Relaxed structures from a DFT study of N on O's site in amorphous In-Ga oxide (In:Ga = 1:1)

They can include metastable forms and reference structures, such as a clean host or a free molecule. Learned potentials proposed many of the starting structures, and made any amorphous part.

A periodic cell (Ga36In36NO107, charge -1), relaxed in HSE06:
180
Lattice="13.2056 0 0 0 13.2056 0 0 0 13.2056" pbc="T T T"
O 12.226 3.307 0.005
Ga 1.838 6.42 0.176
In 10.526 4.618 0.497
In 1.014 3.262 0.629
O 6.355 8.445 0.564
Ga 12.538 8.735 0.611
O 4.45 3.189 0.788
O 7.183 3.368 0.785
Ga 5.815 4.543 0.824
O 9.137 6.398 0.855
O 2.984 7.585 0.995
Ga 2.444 9.337 1.023
In 6.55 12.735 0.977
O 9.654 2.544 1.157
O 11.844 11.058 1.424
O 1.706 11.85 1.415
O 4.54 0.103 1.526
O 1.609 5.116 1.471
In 11.336 1.465 1.631
O 0.698 9.356 1.687
Ga 7.478 9.458 1.653
O 9.294 9.22 1.833
O 7.756 11.268 1.77
O 2.144 1.858 1.859
Ga 3.989 1.842 2.002
O 5.412 5.829 2.047
In 4.87 7.912 2.047
Ga 9.975 7.502 2.079
O 11.748 8.006 2.098
O 3.817 9.892 2.096
O 12.909 2.668 2.428
In 9.804 11.223 2.369
Ga 0.208 11.482 2.432
O 10.785 5.114 2.478
O 6.981 0.837 2.646
In 8.097 2.552 2.572
O 10.185 0.063 2.667
In 3.643 11.823 2.677
O 12.916 0.025 2.965
O 6.53 8.847 3.094
Ga 0.901 1.418 3.162
O 7.225 4.296 3.38
In 2.321 5.769 3.419
Ga 12.981 8.618 3.423
In 12.087 4.134 3.74
O 3.783 7.257 3.713
O 4.5 1.859 3.79
Ga 5.683 5.256 3.792
O 9.346 7.162 3.778
O 0.814 7.234 3.916
O 9.602 3.068 4.025
In 9.051 5.12 3.966
O 0.236 10.445 3.997
O 3.967 4.544 4.104
Ga 5.931 0.672 4.158
O 2.292 12.287 4.183
O 5.059 12.211 4.328
O 10.377 11.132 4.502
In 11.229 13.193 4.47
O 0.841 4.613 4.565
Ga 7.053 8.355 4.749
O 1.61 1.722 4.799
O 6.443 6.612 4.851
O 11.74 8.705 4.887
O 12.017 2.352 5.017
O 11.499 5.54 5.22
Ga 4.197 3.144 5.34
Ga 10.138 7.835 5.317
O 7.584 11.774 5.341
Ga 1.586 10.987 5.448
Ga 2.714 0.401 5.465
O 8.618 8.995 5.486
O 6.778 1.269 5.64
Ga 10.225 2.401 5.613
In 3.973 7.996 5.587
Ga 5.849 11.137 5.64
O 9.688 0.648 5.741
In 0.15 6.423 5.736
O 5.724 9.28 5.711
Ga 12.004 10.46 5.659
O 12.509 12.356 5.806
O 5.827 3.825 5.942
O 2.826 9.693 5.927
Ga 9.081 10.739 5.893
O 8.764 5.342 5.963
In 0.72 3.164 6.097
O 2.247 6.795 6.338
O 3.85 1.513 6.354
Ga 8.02 0.17 6.51
In 6.845 5.668 6.729
O 0.36 10.261 6.706
O 2.17 12.365 6.744
O 2.956 3.831 6.775
O 10.457 7.331 7.017
In 10.509 5.175 7.097
O 4.794 6.575 7.056
O 10.693 10.323 7.07
Ga 6.688 2.709 7.222
O 10.285 3.102 7.25
Ga 3.222 5.595 7.38
O 5.471 11.621 7.391
O 13.033 4.688 7.498
O 0.008 7.616 7.485
O 0.393 1.826 7.607
In 1.688 8.884 7.597
O 8.61 11.66 7.564
In 12.971 13.088 7.666
O 7.356 7.274 8.041
N 7.786 1.3 8.085
Ga 3.482 2.271 8.12
O 7.303 4.273 8.187
In 3.586 11.946 8.228
In 11.41 8.561 8.393
O 10.994 0.017 8.455
O 5.24 2.653 8.504
O 3.522 8.728 8.598
Ga 10.237 11.558 8.608
In 5.46 7.951 8.69
In 9.722 1.77 8.838
In 7.01 11.254 8.902
O 10.049 5.71 9.035
In 0.486 6.155 8.979
O 3.433 0.604 9.071
O 2.534 5.732 9.065
In 13.059 3.17 9.154
Ga 8.7 6.999 9.239
O 0.793 12.383 9.301
O 2.231 2.875 9.393
O 9.659 8.515 9.57
O 11.517 10.485 9.629
O 1.141 9.525 9.658
In 6.282 1.372 9.785
O 10.998 3.248 9.838
O 6.326 9.54 9.757
O 5.37 6.326 9.933
O 12.424 7.458 9.922
In 6.432 4.593 10.046
Ga 0.051 10.921 10.113
O 3.734 11.176 10.111
O 8.931 11.442 10.119
O 6.299 12.608 10.231
In 1.761 0.917 10.342
O 13.068 1.589 10.515
O 0.481 4.701 10.462
Ga 2.386 4.408 10.584
Ga 10.065 4.827 10.632
In 2.986 9.318 10.591
O 7.246 2.885 10.79
O 8.214 5.943 10.779
O 9.688 1.064 10.958
O 4.359 4.173 11.011
In 9.839 9.708 11.245
Ga 4.484 6.338 11.537
In 4.537 12.537 11.461
Ga 8.97 12.685 11.529
O 4.973 1.345 11.62
Ga 12.113 7.17 11.643
O 4.449 8.249 11.593
In 11.451 2.108 11.657
O 2.689 5.947 11.844
O 11.014 5.798 11.94
In 6.103 9.544 11.875
O 9.687 3.676 12.032
O 8.113 8.888 12.022
O 13.181 11.386 11.971
O 2.518 13.078 11.975
O 2.196 2.986 12.13
Ga 4.047 2.783 12.187
O 11.426 8.796 12.364
In 8.21 2.346 12.517
O 2.381 10.065 12.542
O 10.042 11.471 12.478
O 5.96 5.739 12.596
In 7.761 6.918 12.623
O 7.837 0.298 12.749
O 5.608 11.349 12.799
Ga 1.644 11.737 12.775
O 0.268 7.302 12.929
Ga 11.723 11.936 12.978
O 11.848 0.527 13.097
